Relaxed surfaces of YW2MoO8 (P2/c)

Miller indices refer to the conventional cell with roughly a = 5.4 Å, b = 5.8 Å, c = 11.1 Å, beta = 116.5°. A slab's termination, or an adsorbate's site, needn't be the most stable one. Unless it was free, the lattice is the bulk crystal's, which may come from another functional.

A (111) slab (12 Mo, 96 O, 24 W and 12 Y atoms), relaxed in r2SCAN+U:
144
Lattice="12.3384 0 0 1.0806 15.4857 0 0 0 25.694" pbc="T T F"
O 0.444 5.816 7.426
O 5.014 11.154 7.441
O 0.954 13.58 7.396
O 4.501 3.35 7.483
O 0.952 3.01 7.661
O 7.564 6.99 7.7
O 7.459 9.765 7.697
O 1.561 10.785 7.661
O 8.106 14.733 7.702
O 6.974 1.986 7.794
O 10.562 7.46 7.763
O 11.107 15.218 7.806
O 1.35 0.216 8.308
Y 2.864 2.027 8.297
O 10.64 4.26 8.338
Mo 9.234 5.841 8.326
O 1.88 7.963 8.312
Y 3.472 9.756 8.323
O 11.169 12.015 8.31
O 4.302 0.275 8.371
W 12.344 7.483 8.371
O 4.844 7.988 8.353
Mo 9.745 13.615 8.37
W 12.889 15.229 8.386
W 5.963 3.652 8.515
O 7.773 4.296 8.516
Y 9.754 10.152 8.549
W 6.484 11.405 8.47
O 8.314 12.043 8.502
Y 9.255 2.409 8.647
W 12.615 4.327 8.641
W 13.123 12.076 8.596
W 6.825 8.241 8.748
W 6.238 0.48 8.773
Mo 3.419 6.451 8.858
Mo 3.993 14.193 8.861
O 5.116 5.273 9.242
O 11.749 9.224 9.198
O 5.682 13.05 9.189
O 11.223 1.47 9.267
O 2.168 4.736 9.445
O 2.727 12.48 9.458
O 12.199 6.187 9.728
O 8.533 8.766 9.724
O 12.818 13.905 9.725
O 8.088 0.826 9.752
O 5.591 2.321 9.841
O 6.033 10.046 9.754
O 2.56 2.042 10.436
O 9.096 5.991 10.428
O 3.062 9.853 10.454
O 13.05 11.321 10.526
O 9.816 13.74 10.513
O 12.559 3.581 10.593
O 6.716 7.448 10.585
O 7.179 15.219 10.576
O 10.024 10.924 10.687
O 9.482 3.169 10.758
O 3.422 7.013 10.808
O 3.976 14.703 10.835
Mo 11.75 9.766 11.2
Mo 11.183 2.023 11.276
W 2.1 3.865 11.337
W 2.587 11.706 11.273
Y 5.314 5.995 11.366
W 8.537 7.785 11.448
O 7.363 11.891 11.439
Y 5.923 13.605 11.372
W 7.932 0.103 11.491
O 0.4 0.501 11.606
O 3.901 4.102 11.607
O 6.848 4.208 11.56
O 0.942 8.279 11.609
O 4.482 11.803 11.591
O 10.33 8.16 11.659
W 9.224 12.247 11.734
O 9.81 0.471 11.785
W 8.642 4.571 11.77
Y 12.225 14.193 11.804
W 2.197 0.725 11.862
Y 11.844 6.403 11.856
W 2.742 8.542 11.887
Mo 5.973 10.341 11.944
Mo 5.422 2.61 12.003
O 1.41 5.367 12.388
O 1.895 13.002 12.412
O 7.13 1.435 12.521
O 7.705 9.177 12.463
O 4.058 1.075 12.623
O 10.476 4.902 12.624
O 4.646 8.719 12.599
O 11.073 12.589 12.645
O 1.721 2.565 12.749
O 8.517 14.1 12.725
O 8.097 6.36 12.79
O 2.379 10.307 12.784
O 11.595 10.038 13.378
O 11.156 2.306 13.454
O 8.652 3.581 13.488
O 4.993 6.146 13.497
O 9.081 11.52 13.476
O 5.491 13.945 13.477
O 3.195 15.335 13.741
O 2.68 7.603 13.76
O 12.582 14.804 13.943
O 5.419 3.13 14.006
O 12.066 7.082 13.979
O 5.959 10.894 13.966
Mo 1.936 13.677 14.343
Mo 1.427 5.907 14.352
W 10.362 4.113 14.466
W 10.933 11.872 14.459
W 4.011 0.287 14.575
W 4.561 8.016 14.567
Y 7.923 9.923 14.565
O 8.856 0.319 14.711
W 10.682 0.945 14.73
Y 7.402 2.211 14.663
O 9.414 8.048 14.71
W 11.224 8.708 14.708
W 5.37 12.629 14.816
O 5.983 0.353 14.88
Y 1.355 2.587 14.884
O 2.955 4.393 14.896
O 12.337 4.366 14.861
W 4.833 4.863 14.857
Mo 7.949 6.503 14.894
O 6.54 8.078 14.878
Y 1.989 10.359 14.89
O 12.866 12.107 14.853
O 3.478 12.174 14.904
Mo 8.492 14.243 14.86
O 10.201 10.362 15.432
O 7.131 12.666 15.441
O 3.279 1.599 15.519
O 9.737 2.586 15.514
O 6.621 4.867 15.459
O 9.619 5.355 15.519
O 3.891 9.346 15.532
O 10.142 13.113 15.512
O 12.691 9.015 15.724
O 12.158 1.154 15.76
O 4.399 6.534 15.793
O 4.923 14.289 15.787

A (111) slab with H added as an adsorbate (1 H, 12 Mo, 96 O, 24 W and 12 Y atoms, net moment 1 μB), relaxed in r2SCAN+U with the first 42 atoms held:
145
Lattice="12.3384 0 0 1.0806 15.4857 0 0 0 25.694" pbc="T T F"
O 0.444 5.816 7.426
O 5.014 11.154 7.441
O 0.954 13.58 7.396
O 4.501 3.35 7.483
O 0.952 3.01 7.661
O 7.564 6.99 7.7
O 7.459 9.765 7.697
O 1.561 10.785 7.661
O 8.106 14.733 7.702
O 6.974 1.986 7.794
O 10.562 7.46 7.763
O 11.107 15.218 7.806
O 1.35 0.216 8.308
Y 2.864 2.027 8.297
O 10.64 4.26 8.338
Mo 9.234 5.841 8.326
O 1.88 7.963 8.312
Y 3.472 9.756 8.323
O 11.169 12.015 8.31
O 4.302 0.275 8.371
W 12.344 7.483 8.371
O 4.844 7.988 8.353
Mo 9.745 13.615 8.37
W 12.889 15.229 8.386
W 5.963 3.652 8.515
O 7.773 4.296 8.516
Y 9.754 10.152 8.549
W 6.484 11.405 8.47
O 8.314 12.043 8.502
Y 9.255 2.409 8.647
W 12.615 4.327 8.641
W 13.123 12.076 8.596
W 6.825 8.241 8.748
W 6.238 0.48 8.773
Mo 3.419 6.451 8.858
Mo 3.993 14.193 8.861
O 5.116 5.273 9.242
O 11.749 9.224 9.198
O 5.682 13.05 9.189
O 11.223 1.47 9.267
O 2.168 4.736 9.445
O 2.727 12.48 9.458
O 12.2 6.181 9.725
O 8.527 8.771 9.736
O 6.024 10.038 9.749
O 12.812 13.907 9.731
O 8.067 0.888 9.757
O 5.583 2.327 9.847
O 2.569 2.025 10.438
O 9.098 5.987 10.43
O 9.662 13.822 10.449
O 3.049 9.836 10.452
O 13.046 11.314 10.529
O 12.565 3.571 10.599
O 6.724 7.418 10.58
O 7.173 15.213 10.586
O 10.078 10.897 10.706
O 9.493 3.167 10.768
O 3.415 6.993 10.806
O 3.976 14.696 10.838
Mo 11.736 9.755 11.206
Mo 11.18 1.996 11.28
W 2.109 3.848 11.331
W 2.578 11.695 11.265
Y 5.308 5.989 11.36
Y 5.929 13.577 11.357
W 7.932 0.057 11.451
W 8.534 7.788 11.453
O 7.317 11.881 11.478
O 0.41 0.491 11.615
O 3.915 4.074 11.613
O 6.865 4.209 11.582
O 0.944 8.24 11.646
O 4.469 11.792 11.572
O 10.337 8.117 11.694
W 8.661 4.571 11.779
Y 11.862 6.371 11.839
W 9.219 12.235 11.822
Y 12.258 14.197 11.823
O 9.82 0.433 11.854
W 2.207 0.713 11.864
W 2.742 8.526 11.883
Mo 5.943 10.331 11.922
Mo 5.438 2.596 12.006
O 1.428 5.347 12.388
O 1.911 12.991 12.418
O 7.143 1.359 12.503
O 7.638 9.13 12.459
O 4.072 1.065 12.635
O 10.509 4.87 12.623
O 4.639 8.661 12.595
O 1.735 2.554 12.746
O 11.116 12.59 12.661
O 8.166 6.361 12.827
O 2.395 10.289 12.782
O 8.657 13.998 12.84
O 11.186 2.265 13.47
O 8.68 3.553 13.489
O 5.02 6.107 13.501
O 11.656 9.987 13.497
O 5.504 13.93 13.477
O 9.27 11.191 13.604
O 2.692 7.557 13.768
O 3.206 15.335 13.758
O 5.876 10.853 13.946
O 5.462 3.096 14.023
O 12.087 7.001 14.006
O 12.615 14.771 13.98
Mo 1.476 5.83 14.36
W 10.985 11.84 14.434
Mo 1.962 13.63 14.357
W 10.386 4.079 14.46
Y 7.779 9.934 14.547
W 4.03 0.268 14.574
W 4.552 7.967 14.567
W 10.695 0.905 14.747
Y 7.445 2.166 14.657
W 11.318 8.58 14.744
O 8.863 0.286 14.787
O 9.466 8.14 14.799
W 5.373 12.611 14.814
O 6.004 0.323 14.9
Y 1.363 2.518 14.878
O 2.99 4.336 14.885
O 12.376 4.308 14.875
W 4.866 4.824 14.857
Mo 7.981 6.515 14.917
O 6.535 8.032 14.903
Y 2.022 10.302 14.888
O 12.953 12.047 14.901
O 3.503 12.142 14.923
Mo 8.484 14.227 14.902
O 6.66 4.887 15.449
O 7.154 12.539 15.409
O 10.183 13.051 15.441
O 3.302 1.564 15.541
O 9.748 2.561 15.518
O 9.683 5.366 15.485
O 3.919 9.301 15.55
O 12.154 1.125 15.794
O 4.379 6.485 15.792
O 12.797 8.885 15.768
O 10.563 10.341 15.831
O 4.978 14.262 15.798
H 11.03 10.4 16.67

A (111) slab with H added as an adsorbate (1 H, 12 Mo, 96 O, 24 W and 12 Y atoms, net moment 1 μB), relaxed in r2SCAN+U with the first 42 atoms held:
145
Lattice="12.3384 0 0 1.0806 15.4857 0 0 0 25.694" pbc="T T F"
O 0.444 5.816 7.426
O 5.014 11.154 7.441
O 0.954 13.58 7.396
O 4.501 3.35 7.483
O 0.952 3.01 7.661
O 7.564 6.99 7.7
O 7.459 9.765 7.697
O 1.561 10.785 7.661
O 8.106 14.733 7.702
O 6.974 1.986 7.794
O 10.562 7.46 7.763
O 11.107 15.218 7.806
O 1.35 0.216 8.308
Y 2.864 2.027 8.297
O 10.64 4.26 8.338
Mo 9.234 5.841 8.326
O 1.88 7.963 8.312
Y 3.472 9.756 8.323
O 11.169 12.015 8.31
O 4.302 0.275 8.371
W 12.344 7.483 8.371
O 4.844 7.988 8.353
Mo 9.745 13.615 8.37
W 12.889 15.229 8.386
W 5.963 3.652 8.515
O 7.773 4.296 8.516
Y 9.754 10.152 8.549
W 6.484 11.405 8.47
O 8.314 12.043 8.502
Y 9.255 2.409 8.647
W 12.615 4.327 8.641
W 13.123 12.076 8.596
W 6.825 8.241 8.748
W 6.238 0.48 8.773
Mo 3.419 6.451 8.858
Mo 3.993 14.193 8.861
O 5.116 5.273 9.242
O 11.749 9.224 9.198
O 5.682 13.05 9.189
O 11.223 1.47 9.267
O 2.168 4.736 9.445
O 2.727 12.48 9.458
O 12.199 6.185 9.727
O 8.549 8.738 9.713
O 12.821 13.903 9.723
O 8.094 0.827 9.75
O 5.582 2.309 9.827
O 6.045 10.058 9.763
O 2.546 2.033 10.435
O 9.032 5.985 10.414
O 3.077 9.855 10.454
O 13.051 11.325 10.527
O 9.826 13.747 10.52
O 12.552 3.581 10.6
O 6.685 7.489 10.577
O 7.188 15.213 10.578
O 10.016 10.932 10.69
O 9.486 3.152 10.766
O 3.454 7.014 10.815
O 3.965 14.697 10.834
Mo 11.746 9.768 11.201
Mo 11.172 2.009 11.282
W 2.094 3.864 11.335
W 2.594 11.7 11.271
Y 5.365 5.978 11.373
W 8.528 7.777 11.443
Y 5.916 13.606 11.368
W 7.924 0.121 11.493
O 7.372 11.91 11.453
O 0.388 0.488 11.626
O 3.896 4.096 11.589
O 6.85 4.172 11.566
O 0.957 8.296 11.602
O 4.488 11.806 11.603
O 10.328 8.163 11.653
O 9.816 0.454 11.81
W 8.659 4.565 11.785
W 9.236 12.253 11.756
Y 12.224 14.175 11.788
W 2.19 0.722 11.863
Y 11.865 6.433 11.857
W 2.761 8.538 11.889
Mo 5.4 2.601 11.971
Mo 5.993 10.351 11.954
O 1.421 5.368 12.39
O 1.895 12.999 12.41
O 7.111 1.423 12.522
O 7.73 9.19 12.461
O 4.045 1.058 12.613
O 10.386 5.059 12.599
O 4.663 8.74 12.613
O 7.951 6.366 12.741
O 11.095 12.576 12.655
O 1.718 2.562 12.755
O 2.39 10.309 12.78
O 8.573 14.105 12.76
O 11.606 10.028 13.385
O 11.105 2.295 13.488
O 8.711 3.517 13.515
O 4.964 6.146 13.495
O 9.097 11.516 13.493
O 5.518 13.956 13.479
O 2.684 7.624 13.764
O 3.201 15.328 13.751
O 5.338 3.106 13.961
O 12.101 7.078 13.988
O 5.998 10.911 13.986
O 12.599 14.792 13.963
Mo 1.975 13.638 14.346
Mo 1.454 5.903 14.356
W 10.441 4.12 14.451
W 10.943 11.86 14.468
W 4.012 0.288 14.577
W 4.597 8.019 14.565
Y 7.954 9.876 14.562
O 8.885 0.407 14.746
W 10.723 0.877 14.72
Y 7.286 2.325 14.655
O 9.438 8.013 14.68
W 11.24 8.69 14.709
W 5.395 12.633 14.811
O 5.987 0.387 14.895
Y 1.407 2.581 14.902
O 2.972 4.39 14.926
O 12.423 4.352 14.897
W 4.831 4.867 14.861
Mo 7.99 6.442 14.859
O 6.551 8.081 14.854
Y 2 10.322 14.884
O 12.887 12.087 14.86
O 3.496 12.163 14.888
Mo 8.508 14.297 14.878
O 6.628 4.712 15.421
O 10.21 10.344 15.44
O 7.146 12.746 15.445
O 9.491 5.33 15.531
O 3.904 9.33 15.542
O 10.174 13.14 15.49
O 3.312 1.596 15.553
O 12.699 9.004 15.737
O 12.179 1.175 15.775
O 9.816 2.591 15.818
O 4.481 6.528 15.813
O 4.89 14.29 15.777
H 10.102 2.671 16.734

A (111) slab with H added as an adsorbate (1 H, 12 Mo, 96 O, 24 W and 12 Y atoms, net moment 1 μB), relaxed in r2SCAN+U with the first 42 atoms held:
145
Lattice="12.3384 0 0 1.0806 15.4857 0 0 0 25.694" pbc="T T F"
O 0.444 5.816 7.426
O 5.014 11.154 7.441
O 0.954 13.58 7.396
O 4.501 3.35 7.483
O 0.952 3.01 7.661
O 7.564 6.99 7.7
O 7.459 9.765 7.697
O 1.561 10.785 7.661
O 8.106 14.733 7.702
O 6.974 1.986 7.794
O 10.562 7.46 7.763
O 11.107 15.218 7.806
O 1.35 0.216 8.308
Y 2.864 2.027 8.297
O 10.64 4.26 8.338
Mo 9.234 5.841 8.326
O 1.88 7.963 8.312
Y 3.472 9.756 8.323
O 11.169 12.015 8.31
O 4.302 0.275 8.371
W 12.344 7.483 8.371
O 4.844 7.988 8.353
Mo 9.745 13.615 8.37
W 12.889 15.229 8.386
W 5.963 3.652 8.515
O 7.773 4.296 8.516
Y 9.754 10.152 8.549
W 6.484 11.405 8.47
O 8.314 12.043 8.502
Y 9.255 2.409 8.647
W 12.615 4.327 8.641
W 13.123 12.076 8.596
W 6.825 8.241 8.748
W 6.238 0.48 8.773
Mo 3.419 6.451 8.858
Mo 3.993 14.193 8.861
O 5.116 5.273 9.242
O 11.749 9.224 9.198
O 5.682 13.05 9.189
O 11.223 1.47 9.267
O 2.168 4.736 9.445
O 2.727 12.48 9.458
O 12.201 6.183 9.724
O 8.533 8.765 9.719
O 12.816 13.905 9.727
O 8.085 0.829 9.757
O 6.037 10.048 9.757
O 5.595 2.322 9.851
O 2.556 2.034 10.434
O 9.116 5.991 10.429
O 3.073 9.848 10.457
O 13.056 11.317 10.523
O 9.813 13.748 10.517
O 12.555 3.572 10.586
O 6.718 7.44 10.585
O 7.174 15.227 10.579
O 10.023 10.932 10.682
O 9.479 3.166 10.754
O 3.429 7.027 10.803
O 3.98 14.701 10.836
Mo 11.744 9.775 11.195
Mo 11.178 2.024 11.273
W 2.094 3.861 11.329
W 2.594 11.698 11.27
Y 5.305 6 11.417
W 8.534 7.788 11.441
O 7.367 11.895 11.445
Y 5.926 13.605 11.369
W 7.923 0.119 11.501
O 0.397 0.505 11.608
O 3.894 4.099 11.578
O 6.845 4.208 11.551
O 10.326 8.176 11.648
O 0.927 8.276 11.596
O 4.487 11.799 11.596
W 9.227 12.26 11.733
O 9.803 0.475 11.795
W 8.638 4.573 11.763
Y 11.814 6.405 11.841
Y 12.233 14.202 11.807
W 2.195 0.722 11.863
W 2.719 8.528 11.879
Mo 5.983 10.338 11.948
Mo 5.41 2.629 11.992
O 1.386 5.365 12.359
O 1.896 12.99 12.409
O 7.114 1.454 12.53
O 7.718 9.186 12.463
O 4.06 1.093 12.622
O 10.469 4.897 12.623
O 4.676 8.696 12.602
O 11.087 12.595 12.637
O 1.719 2.562 12.75
O 8.513 14.117 12.729
O 8.096 6.361 12.776
O 2.404 10.295 12.784
O 11.151 2.309 13.447
O 11.593 10.051 13.365
O 8.649 3.581 13.479
O 4.97 6.095 13.526
O 9.092 11.534 13.474
O 5.522 13.944 13.478
O 2.665 7.584 13.712
O 3.211 15.294 13.718
O 5.357 3.284 13.979
O 12.056 7.098 13.951
O 5.977 10.892 13.973
O 12.595 14.8 13.959
Mo 1.419 5.916 14.315
Mo 1.949 13.649 14.343
W 10.367 4.112 14.464
W 4.641 7.888 14.47
W 10.958 11.878 14.452
W 4.011 0.28 14.565
Y 7.95 9.931 14.561
O 8.853 0.343 14.709
W 10.693 0.948 14.722
Y 7.42 2.236 14.671
O 9.439 8.069 14.7
W 11.248 8.723 14.699
O 12.322 4.385 14.842
O 6.577 8.05 14.844
O 12.888 12.083 14.849
W 5.395 12.627 14.818
O 5.981 0.394 14.872
Y 1.365 2.631 14.883
O 2.933 4.448 14.862
Mo 8.016 6.496 14.878
Y 2.06 10.315 14.897
O 3.504 12.145 14.917
Mo 8.501 14.263 14.862
W 4.853 4.76 15.12
O 6.715 4.893 15.392
O 10.222 10.378 15.43
O 7.151 12.672 15.443
O 3.25 1.583 15.492
O 9.718 2.596 15.503
O 9.658 5.363 15.54
O 3.904 9.17 15.473
O 10.152 13.133 15.488
O 12.723 9.015 15.709
O 12.156 1.195 15.755
O 4.932 14.286 15.783
O 4.505 6.412 15.872
H 4.78 3.835 16.6

A (111) slab with H added as an adsorbate (1 H, 12 Mo, 96 O, 24 W and 12 Y atoms, net moment 1 μB), relaxed in r2SCAN+U with the first 42 atoms held:
145
Lattice="12.3384 0 0 1.0806 15.4857 0 0 0 25.694" pbc="T T F"
O 0.444 5.816 7.426
O 5.014 11.154 7.441
O 0.954 13.58 7.396
O 4.501 3.35 7.483
O 0.952 3.01 7.661
O 7.564 6.99 7.7
O 7.459 9.765 7.697
O 1.561 10.785 7.661
O 8.106 14.733 7.702
O 6.974 1.986 7.794
O 10.562 7.46 7.763
O 11.107 15.218 7.806
O 1.35 0.216 8.308
Y 2.864 2.027 8.297
O 10.64 4.26 8.338
Mo 9.234 5.841 8.326
O 1.88 7.963 8.312
Y 3.472 9.756 8.323
O 11.169 12.015 8.31
O 4.302 0.275 8.371
W 12.344 7.483 8.371
O 4.844 7.988 8.353
Mo 9.745 13.615 8.37
W 12.889 15.229 8.386
W 5.963 3.652 8.515
O 7.773 4.296 8.516
Y 9.754 10.152 8.549
W 6.484 11.405 8.47
O 8.314 12.043 8.502
Y 9.255 2.409 8.647
W 12.615 4.327 8.641
W 13.123 12.076 8.596
W 6.825 8.241 8.748
W 6.238 0.48 8.773
Mo 3.419 6.451 8.858
Mo 3.993 14.193 8.861
O 5.116 5.273 9.242
O 11.749 9.224 9.198
O 5.682 13.05 9.189
O 11.223 1.47 9.267
O 2.168 4.736 9.445
O 2.727 12.48 9.458
O 12.215 6.183 9.726
O 8.534 8.763 9.726
O 12.819 13.901 9.723
O 8.087 0.815 9.753
O 5.573 2.308 9.829
O 6.036 10.058 9.763
O 2.533 2.026 10.436
O 9.12 6.014 10.418
O 3.068 9.851 10.453
O 13.047 11.323 10.526
O 9.831 13.75 10.525
O 12.548 3.574 10.597
O 6.686 7.47 10.583
O 7.178 15.206 10.579
O 9.499 3.144 10.72
O 10.015 10.935 10.689
O 3.449 7.014 10.816
O 3.96 14.695 10.832
Mo 11.741 9.769 11.202
Mo 11.14 2.02 11.277
W 2.072 3.864 11.328
W 2.584 11.701 11.27
Y 5.354 5.959 11.364
W 8.528 7.763 11.44
Y 5.899 13.607 11.367
W 7.915 0.118 11.492
O 7.37 11.906 11.466
O 3.877 4.082 11.592
O 6.792 4.141 11.611
O 0.943 8.287 11.605
O 4.48 11.805 11.603
O 0.378 0.46 11.651
O 10.323 8.174 11.672
W 9.227 12.261 11.749
O 9.801 0.454 11.834
W 8.587 4.578 11.772
Y 11.828 6.434 11.836
Y 12.216 14.179 11.782
W 2.172 0.719 11.86
W 2.746 8.536 11.879
Mo 5.369 2.58 11.975
Mo 5.98 10.343 11.953
O 1.397 5.377 12.373
O 1.885 12.996 12.411
O 7.081 1.404 12.529
O 7.704 9.179 12.458
O 4.024 1.032 12.629
O 10.467 4.943 12.625
O 4.638 8.744 12.622
O 11.094 12.57 12.648
O 1.709 2.556 12.754
O 8.01 6.376 12.776
O 2.37 10.307 12.774
O 8.595 14.099 12.774
O 11.607 10.025 13.394
O 11.113 2.289 13.521
O 4.947 6.15 13.49
O 9.103 11.507 13.493
O 5.516 13.941 13.486
O 8.715 3.485 13.559
O 2.662 7.62 13.766
O 3.188 15.315 13.764
O 5.308 3.1 13.975
O 12.06 7.068 13.979
O 5.981 10.897 13.99
O 12.576 14.76 13.983
Mo 1.42 5.901 14.338
W 10.402 4.129 14.386
Mo 1.967 13.62 14.352
Y 7.95 9.891 14.548
W 10.931 11.864 14.462
W 3.985 0.273 14.587
Y 7.25 2.3 14.641
W 4.558 8.017 14.566
W 10.723 0.85 14.722
O 9.401 8.025 14.716
W 11.218 8.691 14.717
O 8.872 0.432 14.789
W 4.804 4.863 14.847
W 5.386 12.616 14.812
O 5.968 0.37 14.914
Y 1.395 2.567 14.889
O 12.38 4.333 14.864
O 2.946 4.393 14.913
Mo 7.918 6.492 14.876
O 6.526 8.073 14.87
Y 1.97 10.313 14.873
O 3.485 12.148 14.884
O 12.882 12.075 14.87
Mo 8.493 14.297 14.887
O 6.615 4.747 15.407
O 9.612 5.326 15.423
O 10.207 10.342 15.445
O 7.142 12.733 15.439
O 3.876 9.327 15.549
O 10.174 13.143 15.484
O 3.298 1.594 15.558
O 12.68 8.975 15.742
O 12.186 1.145 15.772
O 9.929 2.623 15.799
O 4.446 6.522 15.806
O 4.874 14.272 15.782
H 10.351 2.691 16.661

A (111) slab with H added as an adsorbate (1 H, 12 Mo, 96 O, 24 W and 12 Y atoms, net moment 1 μB), relaxed in r2SCAN+U with the first 42 atoms held:
145
Lattice="12.3384 0 0 1.0806 15.4857 0 0 0 25.694" pbc="T T F"
O 0.444 5.816 7.426
O 5.014 11.154 7.441
O 0.954 13.58 7.396
O 4.501 3.35 7.483
O 0.952 3.01 7.661
O 7.564 6.99 7.7
O 7.459 9.765 7.697
O 1.561 10.785 7.661
O 8.106 14.733 7.702
O 6.974 1.986 7.794
O 10.562 7.46 7.763
O 11.107 15.218 7.806
O 1.35 0.216 8.308
Y 2.864 2.027 8.297
O 10.64 4.26 8.338
Mo 9.234 5.841 8.326
O 1.88 7.963 8.312
Y 3.472 9.756 8.323
O 11.169 12.015 8.31
O 4.302 0.275 8.371
W 12.344 7.483 8.371
O 4.844 7.988 8.353
Mo 9.745 13.615 8.37
W 12.889 15.229 8.386
W 5.963 3.652 8.515
O 7.773 4.296 8.516
Y 9.754 10.152 8.549
W 6.484 11.405 8.47
O 8.314 12.043 8.502
Y 9.255 2.409 8.647
W 12.615 4.327 8.641
W 13.123 12.076 8.596
W 6.825 8.241 8.748
W 6.238 0.48 8.773
Mo 3.419 6.451 8.858
Mo 3.993 14.193 8.861
O 5.116 5.273 9.242
O 11.749 9.224 9.198
O 5.682 13.05 9.189
O 11.223 1.47 9.267
O 2.168 4.736 9.445
O 2.727 12.48 9.458
O 12.198 6.186 9.726
O 8.534 8.757 9.725
O 12.831 13.901 9.72
O 8.091 0.873 9.75
O 5.564 2.328 9.832
O 6.035 10.048 9.756
O 2.54 2.032 10.44
O 9.059 5.972 10.432
O 3.073 9.852 10.453
O 13.054 11.315 10.522
O 9.894 13.751 10.537
O 12.547 3.587 10.592
O 6.707 7.45 10.588
O 7.114 15.248 10.569
O 10.021 10.92 10.679
O 9.498 3.182 10.787
O 3.419 7.023 10.806
O 3.974 14.685 10.84
Mo 11.741 9.772 11.2
Mo 11.177 2.006 11.293
W 2.078 3.857 11.336
W 2.592 11.708 11.267
Y 5.302 5.996 11.36
W 8.531 7.775 11.447
O 7.396 11.87 11.443
Y 5.939 13.604 11.36
W 7.911 0.087 11.494
O 0.39 0.485 11.631
O 3.871 4.124 11.592
O 6.833 4.208 11.581
O 0.947 8.291 11.608
O 4.489 11.798 11.593
O 10.322 8.156 11.659
W 8.622 4.556 11.779
Y 11.879 6.441 11.848
W 9.234 12.261 11.751
Y 12.182 14.186 11.767
W 2.19 0.706 11.86
W 2.747 8.555 11.884
Mo 5.979 10.332 11.947
Mo 5.378 2.602 11.976
O 9.897 0.495 12.088
O 1.408 5.364 12.404
O 1.884 12.998 12.395
O 7.061 1.492 12.499
O 7.699 9.159 12.471
O 4.032 1.059 12.631
O 10.48 4.972 12.621
O 4.65 8.721 12.607
O 11.107 12.543 12.638
O 1.713 2.552 12.754
O 8.092 6.349 12.798
O 2.39 10.312 12.78
O 8.611 14.002 12.793
O 11.623 10.001 13.406
O 11.156 2.381 13.465
O 8.713 3.555 13.525
O 4.961 6.158 13.495
O 9.139 11.449 13.487
O 5.52 13.926 13.477
O 3.205 15.28 13.736
O 2.663 7.645 13.781
O 5.34 3.129 13.99
O 12.068 7.067 13.989
O 5.975 10.871 13.971
O 12.601 14.709 13.965
Mo 1.981 13.585 14.342
W 10.425 4.163 14.398
Mo 1.435 5.91 14.365
W 10.709 0.832 14.532
W 10.942 11.845 14.456
W 3.988 0.255 14.573
Y 7.281 2.2 14.569
W 4.56 8.024 14.572
Y 7.949 9.919 14.572
O 8.843 0.413 14.743
O 9.4 8.034 14.734
W 11.222 8.686 14.743
W 5.395 12.603 14.809
O 5.964 0.332 14.895
Y 1.373 2.569 14.88
O 2.947 4.391 14.919
O 12.38 4.361 14.9
W 4.812 4.87 14.852
Mo 7.915 6.508 14.887
O 6.537 8.069 14.89
Y 1.979 10.289 14.883
O 3.501 12.123 14.883
O 12.903 12.05 14.867
Mo 8.509 14.263 14.875
O 6.612 4.841 15.427
O 9.626 5.338 15.446
O 7.154 12.657 15.431
O 3.267 1.564 15.537
O 10.227 10.336 15.47
O 10.193 13.127 15.472
O 3.904 9.34 15.561
O 12.115 1.148 15.653
O 9.885 2.614 15.691
O 4.401 6.536 15.8
O 12.687 8.959 15.768
O 4.902 14.253 15.781
H 10.313 2.582 16.554
